Relaxed crystal structures

W3Fe3C (Fd-3m), relaxed in revTPSS:
{"group": "Fd-3m", "origin": 2, "cell": {"a": 10.953}, "sites": [["W", "48f", 0.4227, 0.125, 0.125], ["Fe", "16c", 0, 0, 0], ["Fe", "32e", 0.2029, 0.2029, 0.2029], ["C", "16d", 0.5, 0.5, 0.5]]}

Th3CoCd3 (Fd-3m), relaxed in r2SCAN:
{"group": "Fd-3m", "origin": 2, "cell": {"a": 14.174}, "sites": [["Th", "48f", 0.3231, 0.125, 0.125], ["Co", "16c", 0, 0, 0], ["Cd", "16d", 0.5, 0.5, 0.5], ["Cd", "32e", 0.296, 0.296, 0.296]]}
